Relaxed structures from a DFT study of AlHI adsorbed on Al-terminated RuAl(100)

They can include metastable forms and reference structures, such as a clean host or a free molecule. Learned potentials proposed many of the starting structures, and made any amorphous part.

A slab (Al49HIRu36), relaxed in rev-vdW-DF2 with the first 48 atoms held:
87
Lattice="10.7907 0 0 -4.1503 9.9606 0 0 0 25" pbc="T T F"
Al 0 0 6
Al 4.15 0.83 6
Al 8.3 1.66 6
Al 1.66 2.49 6
Al 5.81 3.32 6
Al -0.83 4.15 6
Al 3.32 4.98 6
Al 7.471 5.81 6
Al 0.83 6.64 6
Al 4.98 7.471 6
Al -1.66 8.3 6
Al 2.49 9.131 6
Ru 2.075 0.415 7.496
Ru 6.225 1.245 7.496
Ru -0.415 2.075 7.496
Ru 3.735 2.905 7.496
Ru 7.886 3.735 7.496
Ru 1.245 4.565 7.496
Ru 5.395 5.395 7.496
Ru -1.245 6.225 7.496
Ru 2.905 7.056 7.496
Ru 7.055 7.886 7.496
Ru 0.415 8.716 7.496
Ru 4.565 9.546 7.496
Al 0 0 8.993
Al 4.15 0.83 8.993
Al 8.3 1.66 8.993
Al 1.66 2.49 8.993
Al 5.81 3.32 8.993
Al -0.83 4.15 8.993
Al 3.32 4.98 8.993
Al 7.471 5.81 8.993
Al 0.83 6.64 8.993
Al 4.98 7.471 8.993
Al -1.66 8.3 8.993
Al 2.49 9.131 8.993
Ru 2.075 0.415 10.489
Ru 6.225 1.245 10.489
Ru -0.415 2.075 10.489
Ru 3.735 2.905 10.489
Ru 7.886 3.735 10.489
Ru 1.245 4.565 10.489
Ru 5.395 5.395 10.489
Ru -1.245 6.225 10.489
Ru 2.905 7.056 10.489
Ru 7.055 7.886 10.489
Ru 0.415 8.716 10.489
Ru 4.565 9.546 10.489
Al -0.002 0.024 11.978
Al 4.151 0.835 11.967
Al 8.322 1.669 11.995
Al 1.642 2.488 11.992
Al 5.812 3.321 11.974
Al -0.828 4.137 11.995
Al 3.32 4.976 11.969
Al 7.471 5.8 11.97
Al 0.832 6.634 11.967
Al 4.984 7.464 11.96
Al -1.661 8.304 11.964
Al 2.484 9.131 11.961
Ru 2.073 0.423 13.514
Ru 6.227 1.24 13.522
Ru 3.727 2.903 13.533
Ru 7.899 3.72 13.536
Ru 1.249 4.554 13.527
Ru 5.393 5.398 13.531
Ru -1.245 6.235 13.515
Ru 2.911 7.056 13.511
Ru 7.054 7.881 13.517
Ru 0.417 8.715 13.52
Ru 4.561 9.543 13.491
Ru -0.409 2.102 13.645
Al 4.143 0.828 14.786
Al 5.819 3.317 14.787
Al 3.308 4.979 14.791
Al 7.478 5.794 14.784
Al 0.838 6.631 14.78
Al 4.976 7.485 14.789
Al -1.661 8.313 14.784
Al 2.498 9.125 14.787
Al 6.632 9.94 14.785
Al 8.243 1.606 14.905
Al 1.69 2.49 14.923
Al -0.82 4.238 14.904
H -0.854 4.017 16.646
Al -0.942 2.284 16.799
I 1.648 2.259 17.747

A slab (Al49HIRu36), relaxed in rev-vdW-DF2 with the first 48 atoms held:
87
Lattice="10.7907 0 0 -4.1503 9.9606 0 0 0 25" pbc="T T F"
Al 0 0 6
Al 4.15 0.83 6
Al 8.3 1.66 6
Al 1.66 2.49 6
Al 5.81 3.32 6
Al -0.83 4.15 6
Al 3.32 4.98 6
Al 7.471 5.81 6
Al 0.83 6.64 6
Al 4.98 7.471 6
Al -1.66 8.3 6
Al 2.49 9.131 6
Ru 2.075 0.415 7.496
Ru 6.225 1.245 7.496
Ru -0.415 2.075 7.496
Ru 3.735 2.905 7.496
Ru 7.886 3.735 7.496
Ru 1.245 4.565 7.496
Ru 5.395 5.395 7.496
Ru -1.245 6.225 7.496
Ru 2.905 7.056 7.496
Ru 7.055 7.886 7.496
Ru 0.415 8.716 7.496
Ru 4.565 9.546 7.496
Al 0 0 8.993
Al 4.15 0.83 8.993
Al 8.3 1.66 8.993
Al 1.66 2.49 8.993
Al 5.81 3.32 8.993
Al -0.83 4.15 8.993
Al 3.32 4.98 8.993
Al 7.471 5.81 8.993
Al 0.83 6.64 8.993
Al 4.98 7.471 8.993
Al -1.66 8.3 8.993
Al 2.49 9.131 8.993
Ru 2.075 0.415 10.489
Ru 6.225 1.245 10.489
Ru -0.415 2.075 10.489
Ru 3.735 2.905 10.489
Ru 7.886 3.735 10.489
Ru 1.245 4.565 10.489
Ru 5.395 5.395 10.489
Ru -1.245 6.225 10.489
Ru 2.905 7.056 10.489
Ru 7.055 7.886 10.489
Ru 0.415 8.716 10.489
Ru 4.565 9.546 10.489
Al 0.012 0.003 11.965
Al 4.171 0.836 11.991
Al 8.28 1.66 11.994
Al 1.659 2.491 11.97
Al 5.812 3.307 11.995
Al -0.839 4.146 11.972
Al 3.316 4.973 11.969
Al 7.472 5.799 11.97
Al 0.828 6.642 11.966
Al 4.981 7.468 11.96
Al -1.659 8.303 11.967
Al 2.485 9.155 11.978
Ru 2.09 0.417 13.528
Ru -0.415 2.072 13.523
Ru 3.733 2.894 13.523
Ru 7.873 3.714 13.536
Ru 1.232 4.571 13.531
Ru 5.39 5.403 13.517
Ru -1.246 6.225 13.518
Ru 2.903 7.054 13.513
Ru 7.06 7.88 13.52
Ru 0.416 8.726 13.514
Ru 4.575 9.546 13.493
Ru 6.213 1.268 13.642
Al 1.668 2.492 14.786
Al -0.853 4.144 14.794
Al 3.316 4.968 14.78
Al 7.47 5.793 14.785
Al 0.824 6.66 14.79
Al 4.979 7.481 14.782
Al -1.65 8.302 14.79
Al 2.51 9.117 14.787
Al -4.142 9.955 14.783
Al 4.127 0.82 14.924
Al 8.375 1.632 14.909
Al 5.762 3.394 14.904
H 5.88 3.2 16.642
Al 6.637 1.643 16.809
I 4.253 0.618 17.747

A slab (Al49HIRu36), relaxed in rev-vdW-DF2 with the first 48 atoms held:
87
Lattice="10.7907 0 0 -4.1503 9.9606 0 0 0 25" pbc="T T F"
Al 0 0 6
Al 4.15 0.83 6
Al 8.3 1.66 6
Al 1.66 2.49 6
Al 5.81 3.32 6
Al -0.83 4.15 6
Al 3.32 4.98 6
Al 7.471 5.81 6
Al 0.83 6.64 6
Al 4.98 7.471 6
Al -1.66 8.3 6
Al 2.49 9.131 6
Ru 2.075 0.415 7.496
Ru 6.225 1.245 7.496
Ru -0.415 2.075 7.496
Ru 3.735 2.905 7.496
Ru 7.886 3.735 7.496
Ru 1.245 4.565 7.496
Ru 5.395 5.395 7.496
Ru -1.245 6.225 7.496
Ru 2.905 7.056 7.496
Ru 7.055 7.886 7.496
Ru 0.415 8.716 7.496
Ru 4.565 9.546 7.496
Al 0 0 8.993
Al 4.15 0.83 8.993
Al 8.3 1.66 8.993
Al 1.66 2.49 8.993
Al 5.81 3.32 8.993
Al -0.83 4.15 8.993
Al 3.32 4.98 8.993
Al 7.471 5.81 8.993
Al 0.83 6.64 8.993
Al 4.98 7.471 8.993
Al -1.66 8.3 8.993
Al 2.49 9.131 8.993
Ru 2.075 0.415 10.489
Ru 6.225 1.245 10.489
Ru -0.415 2.075 10.489
Ru 3.735 2.905 10.489
Ru 7.886 3.735 10.489
Ru 1.245 4.565 10.489
Ru 5.395 5.395 10.489
Ru -1.245 6.225 10.489
Ru 2.905 7.056 10.489
Ru 7.055 7.886 10.489
Ru 0.415 8.716 10.489
Ru 4.565 9.546 10.489
Al 0.021 0.005 11.991
Al 4.129 0.83 11.994
Al 8.299 1.662 11.97
Al 1.662 2.477 11.995
Al 5.802 3.316 11.972
Al -0.834 4.143 11.969
Al 3.322 4.968 11.97
Al 7.468 5.812 11.966
Al 0.831 6.637 11.96
Al 4.981 7.473 11.967
Al -1.666 8.325 11.978
Al 2.503 9.133 11.965
Ru 6.225 1.242 13.523
Ru -0.418 2.064 13.523
Ru 3.722 2.884 13.537
Ru 7.873 3.741 13.531
Ru 1.24 4.573 13.517
Ru 5.394 5.395 13.517
Ru -1.247 6.224 13.512
Ru 2.91 7.05 13.519
Ru 7.056 7.896 13.514
Ru 0.425 8.716 13.491
Ru 4.58 9.547 13.527
Ru 2.062 0.438 13.647
Al 8.308 1.661 14.785
Al 5.787 3.314 14.794
Al -0.835 4.139 14.78
Al 3.32 4.963 14.785
Al 7.464 5.83 14.79
Al 0.829 6.652 14.781
Al 4.99 7.472 14.79
Al -1.64 8.285 14.787
Al 2.498 9.124 14.782
Al 4.228 0.801 14.911
Al 1.611 2.565 14.905
Al 6.615 9.951 14.924
H 1.732 2.37 16.643
Al 2.475 0.804 16.791
I -4.052 9.746 17.747

A slab (Al49HIRu36), relaxed in rev-vdW-DF2 with the first 48 atoms held:
87
Lattice="10.7907 0 0 -4.1503 9.9606 0 0 0 25" pbc="T T F"
Al 0 0 6
Al 4.15 0.83 6
Al 8.3 1.66 6
Al 1.66 2.49 6
Al 5.81 3.32 6
Al -0.83 4.15 6
Al 3.32 4.98 6
Al 7.471 5.81 6
Al 0.83 6.64 6
Al 4.98 7.471 6
Al -1.66 8.3 6
Al 2.49 9.131 6
Ru 2.075 0.415 7.496
Ru 6.225 1.245 7.496
Ru -0.415 2.075 7.496
Ru 3.735 2.905 7.496
Ru 7.886 3.735 7.496
Ru 1.245 4.565 7.496
Ru 5.395 5.395 7.496
Ru -1.245 6.225 7.496
Ru 2.905 7.056 7.496
Ru 7.055 7.886 7.496
Ru 0.415 8.716 7.496
Ru 4.565 9.546 7.496
Al 0 0 8.993
Al 4.15 0.83 8.993
Al 8.3 1.66 8.993
Al 1.66 2.49 8.993
Al 5.81 3.32 8.993
Al -0.83 4.15 8.993
Al 3.32 4.98 8.993
Al 7.471 5.81 8.993
Al 0.83 6.64 8.993
Al 4.98 7.471 8.993
Al -1.66 8.3 8.993
Al 2.49 9.131 8.993
Ru 2.075 0.415 10.489
Ru 6.225 1.245 10.489
Ru -0.415 2.075 10.489
Ru 3.735 2.905 10.489
Ru 7.886 3.735 10.489
Ru 1.245 4.565 10.489
Ru 5.395 5.395 10.489
Ru -1.245 6.225 10.489
Ru 2.905 7.056 10.489
Ru 7.055 7.886 10.489
Ru 0.415 8.716 10.489
Ru 4.565 9.546 10.489
Al 0.004 0 11.964
Al 4.155 0.813 11.991
Al 8.294 1.66 11.967
Al 1.664 2.493 11.967
Al 5.806 3.318 11.969
Al -0.828 4.145 11.96
Al 3.32 4.982 11.974
Al 7.463 5.811 11.96
Al 0.831 6.664 11.994
Al 4.97 7.467 11.97
Al -1.637 8.308 11.978
Al 2.477 9.127 11.995
Ru 2.083 0.417 13.512
Ru 6.214 1.244 13.527
Ru -0.416 2.076 13.521
Ru 3.736 2.898 13.533
Ru 7.884 3.741 13.51
Ru 1.24 4.565 13.521
Ru 5.398 5.394 13.531
Ru -1.246 6.221 13.49
Ru 2.886 7.062 13.536
Ru 7.051 7.883 13.517
Ru 4.575 9.549 13.515
Ru 0.437 8.732 13.647
Al 0.013 0.004 14.784
Al 8.289 1.665 14.78
Al 1.661 2.483 14.786
Al 5.814 3.308 14.791
Al -0.839 4.156 14.786
Al 3.314 4.987 14.787
Al 7.486 5.812 14.789
Al 4.961 7.471 14.784
Al -1.677 8.284 14.785
Al 4.137 0.858 14.922
Al 0.801 6.566 14.904
Al 2.568 9.174 14.904
H 2.376 9.052 16.643
Al 0.806 8.314 16.789
I 3.934 0.726 17.743
